Relaxed structures from a DFT study of interstitial H in amorphous In-Ga oxide (In:Ga = 1:2)

They can include metastable forms and reference structures, such as a clean host or a free molecule. Learned potentials proposed many of the starting structures, and made any amorphous part.

A periodic cell (Ga48HIn24O108, charge +1), relaxed in HSE06:
181
Lattice="13.1128 0 0 0 13.1128 0 0 0 13.1128" pbc="T T T"
Ga 6.18 8.579 0.109
O 7.707 11.693 0.057
Ga 2.015 6.958 0.314
O 1.985 11.067 0.344
In 7.02 5.053 0.394
In 11.66 10.604 0.362
O 10.74 4.167 0.539
O 11.347 7.258 0.523
O 8.082 3.219 0.571
In 12.808 3.933 0.604
O 3.353 5.756 0.633
Ga 1.031 12.671 0.6
O 3.044 2.751 0.921
In 9.332 7.608 1.004
O 7.733 8.908 1.023
O 5.846 0.706 1.11
In 11.204 0.965 1.094
O 4.705 8.805 1.158
In 3.957 11.003 1.343
O 1.038 7.832 1.546
O 10.145 9.761 1.493
Ga 4.188 1.457 1.602
O 12.887 2.083 1.616
Ga 9.361 3.782 1.798
In 8.394 10.9 1.832
Ga 12.509 7.054 1.919
In 3.845 4.369 2.145
O 8.292 5.311 2.124
O 3.409 12.989 2.072
O 12.929 5.29 2.155
O 5.538 5.812 2.266
O 12.607 10.291 2.332
O 10.059 2.245 2.446
O 10.791 12.531 2.396
O 0.631 12.859 2.447
O 5.799 11.255 2.508
Ga 4.75 7.599 2.598
O 8.215 12.882 2.568
Ga 6.431 13.04 2.722
O 4.719 2.641 2.952
O 10.05 7.596 2.967
O 2.822 10.46 3.018
In 1.314 9.137 3.116
Ga 11.023 9.27 3.126
Ga 0.162 1.526 3.369
O 3.145 7.367 3.409
Ga 12.252 11.843 3.372
O 12.489 8.06 3.526
O 2.356 4.138 3.599
Ga 0.625 4.688 3.634
Ga 6.85 5.342 3.567
In 9.712 0.725 3.843
O 5.893 8.416 3.809
O 8.058 10.159 3.801
In 2.296 12.39 3.771
Ga 6.209 10.213 3.987
O 12.766 3.204 4.115
O 7.093 3.581 4.052
O 1.795 1.34 4.318
O 11.996 0.514 4.4
O 5.979 0.57 4.39
Ga 9.595 6.594 4.428
O 10.765 10.593 4.409
Ga 5.718 2.405 4.588
O 9.999 4.796 4.594
O 7.783 6.559 4.59
O 0.342 11.448 4.837
Ga 2.601 2.843 4.94
O 0.442 5.87 4.943
O 5.413 5.806 5.019
Ga 9.064 11.027 5.033
Ga 11.306 3.58 5.16
Ga 3.064 7.457 5.239
O 1.567 8.616 5.28
O 8.614 12.769 5.278
O 10.049 2.248 5.408
Ga 6.264 7.44 5.424
O 4.293 3.178 5.587
In 8.432 3.467 5.65
In 12.662 7.595 5.604
O 5.986 11.043 5.597
O 2.844 11.738 5.613
O 10.489 7.501 5.766
O 4.561 8.239 6.037
Ga 6.931 0.103 6.193
In 12.524 12.761 6.221
O 6.825 2.066 6.289
Ga 4.357 4.966 6.264
O 2.776 5.928 6.256
Ga 4.428 11.513 6.418
O 1.719 3.465 6.486
In 1.404 10.331 6.475
O 12.198 4.217 6.631
Ga 0.962 5.181 6.592
O 12.302 9.229 6.83
O 9.106 10.262 6.753
Ga 10.511 8.997 6.898
O 7.249 7.864 6.953
O 7.782 4.63 7.173
O 5.045 13.059 7.167
O 10.843 12.81 7.424
O 0.106 6.596 7.461
O 3.51 10.325 7.638
O 0.671 11.855 7.721
O 0.037 1.21 7.767
Ga 4.669 8.777 7.78
O 7.777 12.553 7.777
O 5.026 4.759 7.927
Ga 7.74 9.401 7.928
In 8.521 6.341 7.95
H 0.576 0.448 8.092
Ga 1.348 2.577 8.057
In 6.394 3.209 8.138
O 9.511 8.152 8.286
Ga 9.464 11.747 8.303
Ga 11.783 4.246 8.38
O 6.021 9.838 8.438
Ga 4.161 0.647 8.632
O 1.282 9.334 8.564
O 2.657 1.597 8.712
O 10.103 5.021 8.718
O 4.365 7.279 8.723
Ga 11.279 0.834 8.818
O 8.165 2.325 8.797
Ga 0.244 7.812 8.807
O 0.475 4.001 8.923
O 10.935 10.501 8.898
O 11.053 2.615 9.002
O 5.593 1.564 9.345
Ga 2.604 10.646 9.303
Ga 9.416 3.422 9.381
O 8.521 10.351 9.38
In 12.803 11.097 9.399
In 7.479 0.503 9.538
Ga 5.46 5.791 9.484
O 7.243 6.584 9.656
O 9.605 0.003 9.786
Ga 10.214 9.027 9.799
O 3.735 12.281 9.825
O 11.891 8.169 9.919
O 1.165 6.8 10.116
O 6.108 4.064 10.151
O 12.166 13.008 10.161
In 3.084 7.612 10.34
O 3.712 9.59 10.303
In 5.451 10.621 10.332
O 1.345 10.999 10.649
O 6.759 12.114 10.809
In 0.851 4.743 10.861
O 4.432 6.216 10.993
O 11.757 5.368 11.1
Ga 5.583 2.621 11.171
O 9.288 3.555 11.197
O 2.805 3.965 11.291
Ga 7.821 7.223 11.28
O 9.207 8.508 11.285
Ga 10.738 12.809 11.333
In 8.305 10.544 11.533
O 6.541 9.304 11.559
Ga 3.474 12.953 11.593
O 7.064 1.426 11.685
O 4.13 1.583 11.695
In 12.4 7.317 11.775
O 10.321 11.109 11.863
Ga 10.264 4.908 12.024
O 0.555 3.041 12.118
Ga 4.051 4.948 12.195
O 2.406 8.299 12.235
Ga 1.46 9.888 12.168
Ga 8.634 2.202 12.302
Ga 2.36 2.419 12.319
O 12.831 9.344 12.325
O 1.976 0.528 12.444
O 10.059 1.033 12.47
O 8.914 6.102 12.474
O 4.68 11.866 12.532
O 6.529 6.868 12.609
Ga 6.38 12.861 12.64
O 0.674 5.906 12.698
O 5.428 3.899 12.785
O 12.368 12.556 13.097

A periodic cell (Ga48HIn24O108, charge -1), relaxed in r2SCAN:
181
Lattice="13.1128 0 0 0 13.1128 0 0 0 13.1128" pbc="T T T"
O 7.525 11.694 0.075
Ga 6.143 8.505 0.18
O 5.399 3.977 0.289
Ga 2.039 6.928 0.284
In 11.671 10.746 0.382
O 1.938 10.991 0.429
In 12.951 4.058 0.549
In 7.151 5.043 0.45
O 11.41 7.242 0.517
O 10.871 4.296 0.587
O 3.237 5.605 0.618
Ga 1.158 12.665 0.658
O 8.271 3.268 0.756
In 9.383 7.693 0.915
In 11.367 1.01 1.031
O 2.999 2.615 1.011
O 7.691 8.9 1.068
O 5.845 0.645 1.222
O 4.678 8.704 1.254
O 10.156 9.776 1.431
In 3.953 10.849 1.357
O 13.08 2.149 1.54
O 1.079 7.862 1.503
Ga 4.184 1.357 1.656
In 8.371 10.866 1.789
Ga 12.578 7.024 1.903
O 3.302 12.886 1.938
Ga 9.593 3.949 2.003
In 3.998 4.277 2.105
O 0.029 5.311 2.205
O 8.246 5.428 2.19
O 10.854 12.468 2.242
O 10.254 2.232 2.38
O 12.629 10.251 2.355
O 5.488 5.842 2.468
O 8.222 12.841 2.518
O 0.631 12.856 2.463
O 5.771 11.201 2.595
Ga 4.734 7.56 2.745
Ga 6.444 12.97 2.779
O 10.023 7.688 2.915
O 4.636 2.492 3.107
Ga 11.065 9.26 3.084
O 2.856 10.404 3.089
In 1.349 9.068 3.167
Ga 0.222 1.521 3.322
Ga 12.252 11.827 3.384
O 3.099 7.439 3.544
O 12.531 7.98 3.549
O 2.459 4.182 3.612
Ga 6.888 5.304 3.649
In 9.71 0.658 3.687
Ga 0.706 4.652 3.741
O 10.293 4.804 3.67
O 8.105 10.141 3.798
In 2.307 12.356 3.766
O 5.933 8.381 3.915
Ga 6.27 10.179 4.057
O 12.812 3.14 4.155
O 7.151 3.557 4.201
Ga 9.629 6.493 4.231
O 11.99 0.482 4.315
O 1.861 1.325 4.283
O 10.822 10.579 4.388
O 6.028 0.507 4.451
Ga 5.782 2.357 4.67
O 7.872 6.438 4.733
Ga 11.138 3.533 4.763
O 0.386 11.457 4.84
Ga 2.736 2.825 4.869
Ga 9.127 10.995 5.043
O 9.892 2.207 5.1
O 0.291 5.607 5.192
O 5.429 5.801 5.16
O 8.653 12.727 5.249
Ga 3.082 7.511 5.381
O 1.52 8.596 5.388
Ga 6.285 7.408 5.519
In 12.66 7.488 5.632
O 2.93 11.755 5.597
O 4.373 3.154 5.679
O 10.479 7.352 5.665
O 6.083 11.034 5.675
In 8.45 3.316 5.951
O 4.58 8.267 6.159
In 12.594 12.892 6.216
Ga 6.975 13.108 6.193
O 6.824 1.961 6.394
O 1.771 3.441 6.377
O 10.775 4.337 6.371
Ga 4.388 4.931 6.376
O 2.823 5.947 6.362
In 1.448 10.412 6.475
Ga 4.476 11.453 6.461
O 9.106 10.181 6.732
Ga 1.137 5.192 6.838
Ga 10.37 8.782 6.849
O 7.231 7.861 7.022
O 12.159 9.012 7.035
O 7.57 4.631 7.211
O 5.029 13.016 7.216
O 12.805 1.501 7.405
O 10.828 12.834 7.409
O 0.164 6.644 7.505
O 3.482 10.29 7.608
O 0.699 11.954 7.674
Ga 1.202 2.422 7.811
O 7.788 12.506 7.795
Ga 11.46 4.216 8.031
In 8.422 6.302 8.026
Ga 4.628 8.741 7.958
Ga 7.711 9.44 7.95
O 4.884 4.639 8.098
In 6.309 3.16 8.226
O 0.21 4.109 8.326
O 9.424 8.135 8.336
Ga 9.527 11.804 8.358
O 6.004 9.826 8.529
Ga 4.024 0.594 8.591
Ga 11.45 0.976 8.645
O 1.157 9.51 8.553
O 2.542 1.597 8.651
Ga 13.109 8.038 8.693
O 8.135 2.342 8.805
O 4.335 7.146 8.77
O 9.948 5.066 8.864
O 10.974 2.685 9.043
O 10.96 10.638 9.054
Ga 2.58 10.62 9.291
O 5.459 1.526 9.369
O 8.535 10.355 9.399
In 12.865 11.284 9.405
Ga 9.345 3.432 9.533
In 7.442 0.489 9.566
Ga 5.404 5.7 9.617
O 7.15 6.56 9.737
Ga 10.139 9.126 9.815
O 3.685 12.217 9.79
O 9.501 13.108 9.814
H 2.28 4.726 9.873
O 11.707 8.169 9.915
O 12.153 0.063 10.123
O 0.926 7.11 10.133
O 3.713 9.411 10.076
In 2.95 7.469 10.329
O 6.098 4 10.37
In 5.375 10.532 10.489
In 0.69 4.851 10.563
O 1.423 11.05 10.724
O 6.696 12.082 10.806
Ga 5.354 2.436 11.101
O 11.771 5.375 11.078
O 4.287 6.07 11.077
Ga 10.682 12.909 11.244
O 9.265 3.618 11.325
Ga 7.736 7.327 11.312
O 3.604 3.22 11.428
O 9.174 8.588 11.365
O 6.556 9.174 11.588
In 8.268 10.627 11.557
Ga 3.456 12.673 11.63
O 7.193 1.46 11.682
In 12.418 7.387 11.724
O 10.273 11.259 11.943
O 4.742 0.86 11.963
O 0.733 3.199 12.008
Ga 10.303 4.965 12.073
O 2.461 8.312 12.242
Ga 1.435 9.864 12.2
Ga 4.166 4.779 12.308
O 12.782 9.419 12.302
O 2.055 0.495 12.394
Ga 8.673 2.238 12.444
Ga 2.304 2.35 12.426
O 10.154 1.121 12.455
O 8.932 6.168 12.483
O 4.529 11.377 12.454
O 0.688 5.922 12.623
O 6.48 6.807 12.645
Ga 6.301 13.004 12.582
O 12.529 12.618 13.064

A periodic cell (Ga48HIn24O108, charge -1), relaxed in HSE06:
181
Lattice="13.1128 0 0 0 13.1128 0 0 0 13.1128" pbc="T T T"
O 7.536 11.685 0.063
Ga 6.155 8.507 0.187
O 5.397 4.011 0.309
Ga 2.03 6.918 0.285
In 11.667 10.735 0.373
O 1.962 11.017 0.387
In 7.149 5.055 0.453
O 11.419 7.257 0.512
In 12.931 4.049 0.576
O 10.867 4.308 0.591
O 3.219 5.59 0.612
Ga 1.131 12.655 0.641
O 8.276 3.291 0.714
In 9.406 7.717 0.898
In 11.349 1.006 1.034
O 3.015 2.606 1.022
O 7.71 8.895 1.06
O 5.856 0.646 1.225
O 4.703 8.717 1.268
O 10.156 9.794 1.432
In 3.957 10.863 1.365
O 1.091 7.84 1.524
O 13.046 2.142 1.552
Ga 4.199 1.358 1.676
In 8.363 10.859 1.782
Ga 12.579 7.026 1.901
Ga 9.576 3.946 1.993
O 3.353 12.883 1.99
In 3.998 4.281 2.101
O 0.02 5.311 2.206
O 8.217 5.397 2.199
O 12.623 10.258 2.348
O 10.861 12.49 2.264
O 10.218 2.223 2.361
O 5.464 5.85 2.496
O 8.223 12.82 2.524
O 0.646 12.858 2.452
O 5.771 11.202 2.606
Ga 4.74 7.576 2.762
Ga 6.449 12.966 2.779
O 10.033 7.688 2.893
O 4.647 2.508 3.108
Ga 11.07 9.267 3.079
O 2.817 10.412 3.052
In 1.351 9.054 3.17
Ga 0.221 1.52 3.327
Ga 12.262 11.832 3.378
O 12.533 7.99 3.544
O 2.451 4.177 3.597
O 3.11 7.462 3.561
In 9.705 0.655 3.679
Ga 0.702 4.654 3.74
O 10.283 4.806 3.653
Ga 6.875 5.308 3.658
O 8.103 10.151 3.791
In 2.303 12.355 3.763
O 5.929 8.396 3.94
O 12.801 3.149 4.143
Ga 6.277 10.19 4.066
O 7.137 3.568 4.222
Ga 9.625 6.496 4.209
O 12.004 0.487 4.32
O 1.863 1.328 4.274
O 6.057 0.522 4.449
O 10.822 10.578 4.38
Ga 5.777 2.361 4.675
Ga 11.123 3.533 4.741
O 7.872 6.451 4.717
O 0.384 11.468 4.841
Ga 2.731 2.83 4.859
Ga 9.133 10.986 5.038
O 9.869 2.216 5.071
O 0.307 5.627 5.181
O 5.446 5.801 5.18
O 8.668 12.72 5.245
Ga 3.079 7.515 5.393
O 1.519 8.604 5.385
Ga 6.292 7.408 5.528
O 10.488 7.352 5.635
In 12.66 7.494 5.628
O 2.94 11.714 5.573
O 4.365 3.161 5.67
O 6.08 11.052 5.676
In 8.438 3.312 5.939
Ga 6.995 0.002 6.186
O 4.578 8.256 6.174
In 12.588 12.886 6.211
O 6.826 1.963 6.405
O 1.767 3.446 6.36
O 10.776 4.324 6.351
Ga 4.389 4.929 6.376
O 2.829 5.945 6.364
In 1.46 10.415 6.466
Ga 4.476 11.465 6.467
O 9.097 10.151 6.714
Ga 1.135 5.198 6.827
Ga 10.359 8.758 6.836
O 7.234 7.848 7.036
O 12.142 8.993 7.034
O 7.607 4.611 7.232
O 5.004 13.025 7.223
O 12.83 1.48 7.404
O 10.838 12.831 7.421
O 0.179 6.656 7.491
O 3.499 10.301 7.623
O 0.684 11.938 7.657
Ga 1.205 2.437 7.8
O 7.794 12.517 7.793
Ga 7.712 9.434 7.948
Ga 11.461 4.208 8.004
In 8.416 6.291 8.05
Ga 4.634 8.744 7.958
O 4.917 4.652 8.088
In 6.32 3.162 8.239
O 0.204 4.113 8.293
O 9.433 8.115 8.332
Ga 9.527 11.812 8.371
O 1.174 9.502 8.517
O 6.011 9.808 8.549
Ga 4.012 0.595 8.603
Ga 11.48 0.975 8.637
O 2.544 1.613 8.633
Ga 0.011 8.038 8.686
O 8.121 2.34 8.847
O 9.958 5.055 8.847
O 4.335 7.167 8.797
O 10.973 2.675 9.008
O 10.957 10.639 9.055
Ga 2.574 10.617 9.293
O 5.457 1.525 9.365
O 8.541 10.348 9.385
In 12.852 11.283 9.378
Ga 9.359 3.427 9.522
In 7.433 0.48 9.568
Ga 5.396 5.701 9.621
O 7.15 6.547 9.752
Ga 10.146 9.117 9.799
O 3.654 12.228 9.812
O 9.477 13.085 9.832
H 2.232 4.658 9.902
O 11.731 8.19 9.921
O 12.139 0.052 10.118
O 0.942 7.111 10.13
O 3.701 9.43 10.111
In 2.955 7.483 10.343
O 6.076 3.995 10.373
In 5.375 10.522 10.502
In 0.671 4.858 10.603
O 1.376 11.013 10.695
O 6.69 12.07 10.799
Ga 5.345 2.426 11.089
O 11.765 5.394 11.082
O 4.262 6.051 11.069
Ga 10.673 12.905 11.243
O 9.296 3.616 11.311
Ga 7.736 7.335 11.316
O 9.169 8.593 11.343
O 3.605 3.207 11.45
In 8.273 10.631 11.539
O 6.562 9.178 11.597
O 7.201 1.447 11.68
In 12.425 7.394 11.721
Ga 3.472 12.679 11.653
O 10.27 11.258 11.944
O 4.759 0.858 11.963
O 0.732 3.208 12.053
Ga 10.299 4.973 12.079
Ga 1.433 9.864 12.193
Ga 4.162 4.771 12.31
O 2.45 8.306 12.251
O 12.791 9.405 12.335
O 2.066 0.497 12.415
Ga 8.679 2.242 12.421
Ga 2.302 2.352 12.449
O 10.158 1.121 12.452
O 8.939 6.184 12.491
O 4.548 11.388 12.473
O 0.67 5.93 12.628
O 6.486 6.812 12.646
Ga 6.312 13 12.585
O 12.507 12.609 13.072

A periodic cell (Ga48HIn24O108, charge -1), relaxed in r2SCAN:
181
Lattice="13.1128 0 0 0 13.1128 0 0 0 13.1128" pbc="T T T"
O 7.564 11.75 0.038
Ga 6.122 8.579 0.1
O 12.434 12.541 0.075
Ga 2 6.916 0.263
In 7.01 5.08 0.392
In 11.649 10.629 0.385
O 10.704 4.199 0.549
O 11.346 7.243 0.484
O 1.892 10.875 0.518
O 8.068 3.233 0.616
In 12.784 3.933 0.606
O 3.362 5.753 0.604
O 3.038 2.704 0.755
Ga 1.062 12.546 0.772
In 9.332 7.671 0.945
O 7.67 8.915 1.028
In 11.272 0.95 1.143
O 4.639 8.768 1.146
O 5.862 0.676 1.155
In 3.953 10.954 1.32
Ga 4.163 1.401 1.459
O 1.023 7.802 1.506
O 10.117 9.776 1.495
O 12.962 2.074 1.656
Ga 9.355 3.804 1.847
In 8.319 10.916 1.787
Ga 12.486 7.036 1.902
In 3.828 4.285 2.044
O 8.278 5.34 2.146
O 3.449 12.936 2.087
O 12.846 5.27 2.192
O 5.521 5.78 2.245
O 12.599 10.297 2.404
O 10.094 2.262 2.472
O 5.837 11.207 2.494
O 10.822 12.53 2.47
Ga 4.716 7.545 2.577
O 0.643 12.797 2.592
O 8.224 12.878 2.591
Ga 6.426 13.018 2.736
O 4.671 2.568 2.893
O 10.038 7.598 2.935
In 1.335 9.119 3.072
Ga 11.014 9.261 3.129
O 2.884 10.424 3.099
Ga 0.171 1.494 3.429
O 3.108 7.36 3.402
O 2.337 4.091 3.525
O 12.486 8.035 3.521
Ga 12.24 11.817 3.534
Ga 0.613 4.659 3.633
Ga 6.829 5.341 3.563
O 5.905 8.353 3.756
O 8.098 10.121 3.787
In 2.387 12.394 3.806
In 9.728 0.721 3.87
O 7.078 3.565 4.012
Ga 6.238 10.145 3.959
O 12.747 3.179 4.127
O 5.973 0.54 4.41
O 1.809 1.316 4.368
Ga 9.582 6.588 4.391
O 12.033 0.481 4.498
Ga 5.698 2.384 4.531
O 9.982 4.781 4.528
O 10.793 10.55 4.462
O 7.777 6.538 4.618
Ga 2.614 2.845 4.924
O 0.484 5.87 4.926
O 5.391 5.813 5.007
Ga 9.069 11.008 5.042
O 0.352 11.407 5.026
Ga 11.275 3.556 5.149
Ga 3.056 7.437 5.239
O 1.542 8.583 5.277
O 8.624 12.754 5.297
O 10.007 2.243 5.429
Ga 6.251 7.444 5.422
O 4.311 3.206 5.531
In 12.651 7.56 5.601
O 6.033 10.905 5.595
In 8.397 3.493 5.659
O 10.475 7.52 5.733
O 2.903 11.812 5.663
O 4.554 8.25 6.01
Ga 6.981 0.147 6.233
O 6.815 2.087 6.277
Ga 4.349 4.963 6.266
O 2.769 5.929 6.278
O 1.657 3.475 6.388
Ga 4.513 11.486 6.405
In 12.795 12.861 6.376
In 1.537 10.27 6.496
O 12.127 4.252 6.597
Ga 0.944 5.161 6.598
O 9.139 10.267 6.769
O 7.227 7.92 6.944
Ga 10.495 8.96 6.934
O 7.671 4.698 7.124
O 12.317 9.055 7.065
O 5.201 12.995 7.17
O 0.014 6.506 7.473
O 10.999 12.798 7.52
O 3.55 10.318 7.584
O 13.057 1.332 7.671
Ga 4.7 8.802 7.771
O 7.86 12.586 7.788
Ga 1.332 2.488 7.946
O 4.964 4.76 7.948
Ga 7.726 9.473 7.935
In 8.464 6.37 7.958
O 0.975 11.639 7.99
O 2.91 1.725 8.098
In 6.353 3.231 8.148
O 9.473 8.174 8.323
Ga 11.787 4.304 8.362
Ga 9.543 11.83 8.353
O 6.019 9.876 8.485
Ga 4.207 0.627 8.565
O 1.552 9.003 8.588
O 8.179 2.381 8.728
O 10.063 5.057 8.663
O 4.376 7.29 8.674
Ga 0.097 7.868 8.708
Ga 11.534 0.987 8.754
O 0.509 3.976 8.846
O 10.953 10.565 8.983
O 11.073 2.704 9.097
Ga 2.494 10.726 9.21
O 5.583 1.589 9.353
Ga 9.407 3.465 9.395
O 8.544 10.382 9.397
In 7.493 0.549 9.549
Ga 5.391 5.824 9.496
In 12.75 11.274 9.565
O 7.184 6.625 9.664
O 3.69 12.318 9.749
O 9.55 0.01 9.839
Ga 10.167 9.085 9.84
O 11.816 8.196 9.914
O 0.973 6.762 10.124
In 2.894 7.667 10.129
O 6.086 4.094 10.176
O 3.61 9.631 10.239
O 12.166 0.059 10.258
In 5.323 10.651 10.419
O 1.323 10.99 10.705
H 2.54 1.431 10.755
In 0.808 4.706 10.812
O 6.685 12.144 10.777
O 4.239 6.219 10.916
O 11.716 5.38 11.068
Ga 5.701 2.61 11.224
O 9.259 3.653 11.207
O 2.743 3.898 11.297
Ga 7.725 7.336 11.274
O 9.172 8.575 11.348
Ga 10.661 12.906 11.323
O 6.527 9.265 11.532
In 8.242 10.65 11.519
Ga 3.404 13.052 11.518
O 7.261 1.497 11.588
In 12.444 7.312 11.718
O 10.287 11.208 11.92
O 4.766 1.156 11.965
Ga 10.241 4.992 12.044
O 0.386 2.985 12.06
Ga 3.999 4.92 12.134
O 2.326 8.238 12.147
Ga 2.133 2.298 12.199
Ga 1.439 9.854 12.185
Ga 8.719 2.275 12.34
O 12.78 9.355 12.314
O 10.144 1.123 12.521
O 8.853 6.161 12.48
O 4.547 11.705 12.455
O 6.427 6.863 12.581
Ga 6.188 12.96 12.553
O 0.652 5.811 12.725
O 2.087 0.425 12.766
O 5.405 3.907 12.778

A periodic cell (Ga48HIn24O108, charge -1), relaxed in HSE06:
181
Lattice="13.1128 0 0 0 13.1128 0 0 0 13.1128" pbc="T T T"
O 7.561 11.729 0.03
Ga 6.139 8.585 0.106
O 12.429 12.529 0.096
Ga 2.005 6.92 0.257
In 7.005 5.083 0.396
In 11.655 10.622 0.386
O 11.354 7.255 0.489
O 1.901 10.89 0.492
O 8.069 3.244 0.581
In 12.768 3.929 0.61
O 10.701 4.208 0.56
O 3.354 5.742 0.601
O 3.059 2.702 0.746
Ga 1.063 12.548 0.766
In 9.351 7.686 0.942
O 7.695 8.918 1.018
In 11.263 0.94 1.145
O 5.866 0.667 1.157
O 4.666 8.775 1.16
In 3.947 10.961 1.323
Ga 4.177 1.405 1.464
O 1.045 7.799 1.516
O 10.129 9.787 1.5
O 12.928 2.077 1.663
Ga 9.337 3.789 1.83
In 8.33 10.914 1.776
Ga 12.506 7.039 1.892
In 3.815 4.285 2.042
O 8.253 5.307 2.149
O 3.449 12.945 2.082
O 12.871 5.273 2.174
O 5.505 5.783 2.258
O 12.601 10.301 2.413
O 10.061 2.246 2.455
O 5.813 11.214 2.507
O 10.826 12.547 2.489
Ga 4.725 7.553 2.59
O 0.646 12.803 2.59
O 8.223 12.859 2.589
Ga 6.43 13.011 2.736
O 4.677 2.583 2.884
O 10.032 7.602 2.928
In 1.331 9.12 3.072
Ga 11.018 9.26 3.131
O 2.848 10.443 3.073
Ga 0.163 1.499 3.43
O 3.119 7.384 3.414
O 2.329 4.095 3.52
O 12.488 8.033 3.512
Ga 12.243 11.821 3.535
Ga 0.608 4.663 3.629
Ga 6.818 5.344 3.568
O 5.903 8.362 3.776
O 8.094 10.141 3.775
In 2.386 12.41 3.79
In 9.717 0.721 3.863
O 7.065 3.575 4.034
Ga 6.241 10.152 3.958
O 12.736 3.191 4.119
O 5.992 0.557 4.404
O 1.809 1.33 4.351
Ga 9.577 6.59 4.382
O 12.04 0.489 4.503
Ga 5.691 2.39 4.529
O 9.974 4.789 4.546
O 10.787 10.55 4.454
O 7.774 6.544 4.606
Ga 2.602 2.856 4.924
O 0.47 5.872 4.92
O 5.402 5.817 5.018
Ga 9.068 11.008 5.039
O 0.335 11.42 5.045
Ga 11.268 3.564 5.146
Ga 3.058 7.448 5.245
O 1.542 8.598 5.276
O 8.624 12.754 5.291
O 9.994 2.254 5.404
Ga 6.255 7.445 5.433
O 4.3 3.211 5.52
In 12.659 7.57 5.6
O 6.025 10.906 5.591
O 2.913 11.802 5.629
In 8.391 3.496 5.655
O 10.49 7.525 5.702
O 4.555 8.24 6.029
Ga 6.988 0.162 6.239
O 6.815 2.094 6.287
Ga 4.351 4.965 6.261
O 2.771 5.924 6.257
O 1.653 3.479 6.397
Ga 4.513 11.495 6.397
In 12.77 12.866 6.371
In 1.55 10.292 6.478
O 12.127 4.243 6.595
Ga 0.943 5.166 6.582
O 9.134 10.248 6.758
Ga 10.482 8.937 6.917
O 7.243 7.907 6.951
O 7.715 4.679 7.149
O 12.297 9.04 7.067
O 5.193 12.998 7.17
O 0.035 6.512 7.461
O 11.006 12.789 7.544
O 3.547 10.331 7.574
O 13.073 1.313 7.678
Ga 4.679 8.806 7.783
O 7.867 12.595 7.788
O 4.997 4.768 7.93
Ga 7.717 9.471 7.925
Ga 1.332 2.491 7.956
In 8.462 6.359 7.984
O 0.977 11.625 7.986
O 2.905 1.729 8.125
In 6.361 3.227 8.156
O 9.488 8.151 8.316
Ga 11.786 4.283 8.355
Ga 9.539 11.824 8.373
O 6.013 9.862 8.487
Ga 4.201 0.625 8.574
O 1.561 8.995 8.575
O 10.076 5.048 8.677
O 4.367 7.29 8.682
Ga 0.109 7.863 8.705
Ga 11.557 0.981 8.759
O 8.167 2.378 8.764
O 0.49 3.958 8.87
O 10.947 10.568 9.015
O 11.062 2.686 9.073
Ga 2.484 10.714 9.203
O 5.588 1.58 9.347
Ga 9.411 3.459 9.395
O 8.54 10.369 9.381
Ga 5.387 5.82 9.493
In 12.748 11.28 9.542
In 7.483 0.538 9.551
O 7.187 6.609 9.678
Ga 10.177 9.065 9.826
O 3.673 12.324 9.762
O 11.833 8.194 9.919
O 9.522 13.093 9.861
O 0.986 6.76 10.121
In 2.898 7.664 10.136
O 6.059 4.081 10.165
O 3.619 9.628 10.216
O 12.149 0.043 10.263
In 5.325 10.639 10.419
O 1.299 10.952 10.685
H 2.56 1.468 10.761
In 0.803 4.716 10.821
O 6.677 12.131 10.774
O 4.248 6.223 10.917
O 11.716 5.39 11.094
Ga 5.711 2.602 11.224
O 9.283 3.647 11.206
O 2.73 3.924 11.304
Ga 7.73 7.333 11.28
O 9.166 8.575 11.325
Ga 10.645 12.893 11.328
O 6.529 9.27 11.538
In 8.243 10.646 11.504
Ga 3.417 13.048 11.534
O 7.266 1.49 11.584
In 12.445 7.312 11.72
O 10.272 11.209 11.947
O 4.781 1.147 11.962
O 0.397 3.008 12.08
Ga 4.003 4.923 12.13
Ga 10.238 4.993 12.053
O 2.334 8.244 12.146
Ga 2.14 2.31 12.197
Ga 1.432 9.85 12.183
Ga 8.725 2.269 12.323
O 12.784 9.34 12.342
O 10.147 1.119 12.523
O 8.864 6.173 12.491
O 4.55 11.704 12.467
O 6.446 6.869 12.594
Ga 6.188 12.944 12.557
O 2.077 0.427 12.749
O 0.648 5.836 12.721
O 5.416 3.92 12.762
